Relaxed point defects in MoRu3 (P-6m2)

Each is one defect in a periodic cell, named by the atoms that it adds and removes. Nearby atoms may have rearranged, and its site needn't be the most stable one. Unless it was free, the lattice is the bulk crystal's, which may come from another functional.

One interstitial Be atom (BeMo16Ru48), relaxed in r2SCAN with the lattice free:
65
Lattice="0 0 -8.7314 -5.477 -9.4864 0 -5.477 9.4864 0" pbc="T T T"
Mo -5.478 -4.739 -8.725
Mo -6.84 -2.38 -8.725
Mo -5.466 0 -8.725
Mo -2.742 0 -8.725
Mo -8.207 4.747 -8.725
Mo -6.845 7.106 -8.725
Ru -5.586 -7.841 -6.643
Ru -9.581 -0.923 -6.643
Ru -8.098 1.645 -6.643
Ru -6.847 -5.528 -6.497
Ru -4.104 -5.514 -6.514
Ru -8.208 -3.171 -6.497
Ru -5.472 -3.163 -6.489
Ru -2.736 -3.163 -6.489
Ru -6.824 -0.803 -6.514
Ru -4.104 -0.794 -6.489
Ru -1.384 -0.803 -6.514
Ru -5.465 1.58 -6.497
Ru -2.743 1.58 -6.497
Ru -6.838 3.958 -6.497
Ru -4.104 3.951 -6.499
Ru -5.477 6.315 -6.497
Be -9.581 0.789 -5.464
Ru -8.211 -4.745 -4.375
Ru -5.468 -4.747 -4.37
Ru -2.74 -4.747 -4.37
Ru -6.842 -2.367 -4.37
Ru -4.104 -2.373 -4.36
Ru -1.366 -2.367 -4.37
Ru -5.478 -0.005 -4.37
Ru -2.73 -0.005 -4.37
Ru -6.834 2.375 -4.367
Ru -4.104 2.37 -4.375
Ru -1.374 2.375 -4.367
Ru -5.473 4.742 -4.375
Ru -4.104 7.103 -4.367
Ru -4.104 -6.98 -4.271
Ru -8.094 -0.069 -4.271
Ru -0.114 -0.069 -4.271
Ru -5.486 -7.899 -2.24
Ru -6.846 -5.529 -2.238
Ru -4.104 -5.502 -2.175
Ru -8.208 -3.17 -2.238
Ru -5.475 -3.165 -2.235
Ru -2.733 -3.165 -2.235
Ru -9.581 -0.807 -2.24
Ru -6.813 -0.809 -2.175
Ru -4.104 -0.79 -2.235
Ru -1.394 -0.809 -2.175
Ru -8.199 1.587 -2.24
Ru -5.466 1.58 -2.238
Ru -2.742 1.58 -2.238
Ru -6.839 3.957 -2.238
Ru -4.104 3.951 -2.24
Ru -5.476 6.317 -2.238
Mo -6.814 2.387 -0.053
Mo -1.394 2.387 -0.053
Mo -4.104 7.08 -0.053
Mo -4.104 -7.102 -0.003
Mo -4.104 -2.373 -0.004
Mo -8.199 -0.008 -0.003
Mo -0.008 -0.008 -0.003
Mo -4.104 2.375 -0.008
Mo -5.469 4.739 -0.008
Mo -2.739 4.739 -0.008
